Relaxed structures from a DFT study of gaseous PMe2(SMe); name: (methanethiolato)dimethylphosphine

They can include metastable forms and fragments. An ion may have rearranged or come apart. Learned potentials proposed many of the starting structures.

The neutral form of PMe2(SMe) (3 C, 9 H, 1 P and 1 S atoms, singlet), relaxed in ωB97X-D3(BJ):
14
pbc="F F F"
P 0.45 -0.504 -0.075
C 1.086 0.146 1.523
H 0.407 -0.157 2.333
H 2.076 -0.296 1.72
H 1.173 1.243 1.521
C 1.594 0.366 -1.219
H 1.607 1.454 -1.049
H 1.292 0.168 -2.257
H 2.611 -0.029 -1.069
C -2.55 -0.585 -0.277
S -1.264 0.685 -0.353
H -3.507 -0.083 -0.478
H -2.594 -1.049 0.718
H -2.382 -1.358 -1.039

The cation of PMe2(SMe) (3 C, 9 H, 1 P and 1 S atoms, charge +1, doublet), relaxed in ωB97X-D3(BJ):
14
pbc="F F F"
P 0.546 -0.344 -0.415
C 0.711 -0.146 1.368
H -0.046 -0.743 1.894
H 1.71 -0.505 1.657
H 0.608 0.919 1.632
C 1.821 0.56 -1.301
H 1.814 1.618 -0.994
H 1.642 0.482 -2.383
H 2.798 0.112 -1.064
C -2.402 -0.454 0.032
S -1.232 0.251 -1.155
H -3.394 -0.265 -0.4
H -2.325 0.051 1.003
H -2.253 -1.538 0.125

The anion of PMe2(SMe) (3 C, 9 H, 1 P and 1 S atoms, charge -1, doublet), relaxed in ωB97X-D3(BJ):
14
pbc="F F F"
P -0.271 -1.158 0.296
C -1.948 -0.633 0.88
H -2.751 -1.176 0.349
H -2.085 0.452 0.732
H -2.04 -0.845 1.957
C -0.404 -0.524 -1.443
H -1.251 -0.984 -1.982
H -0.531 0.572 -1.432
H 0.52 -0.762 -1.995
C 2.262 0.989 0.479
S 0.633 1.343 1.184
H 3.015 1.712 0.836
H 2.6 -0.023 0.763
H 2.25 1.038 -0.624

The neutral form of PMe(SMe) (2 C, 6 H, 1 P and 1 S atoms, doublet), relaxed in ωB97X-D3(BJ):
10
pbc="F F F"
P -0.305 -0.389 -0.96
C 1.278 0.015 -1.811
H 1.472 1.09 -1.798
H 2.122 -0.499 -1.343
H 1.202 -0.314 -2.849
C -1.279 -0.014 1.817
S 0.233 0.351 0.895
H -2.129 0.51 1.38
H -1.469 -1.086 1.831
H -1.126 0.337 2.838

The cation of PMe(SMe) (2 C, 6 H, 1 P and 1 S atoms, charge +1, singlet), relaxed in ωB97X-D3(BJ):
10
pbc="F F F"
P 0.138 -0.806 -0.585
C 1.209 -0.107 -1.854
H 1.458 0.946 -1.73
H 2.121 -0.718 -1.873
H 0.709 -0.272 -2.816
C -1.22 0.127 1.88
S -0.139 0.751 0.57
H -2.13 0.727 1.856
H -1.447 -0.927 1.728
H -0.699 0.279 2.824

The anion of PMe(SMe) (2 C, 6 H, 1 P and 1 S atoms, charge -1, singlet), relaxed in ωB97X-D3(BJ):
10
pbc="F F F"
P 0.218 -1.45 -0.833
C 0.994 0.098 -1.575
H 0.417 1.009 -1.375
H 2.019 0.257 -1.223
H 1.025 -0.037 -2.665
C -1.047 0.108 1.56
S 0.385 -0.963 1.21
H -0.988 1.028 0.973
H -1.969 -0.416 1.301
H -1.053 0.365 2.626
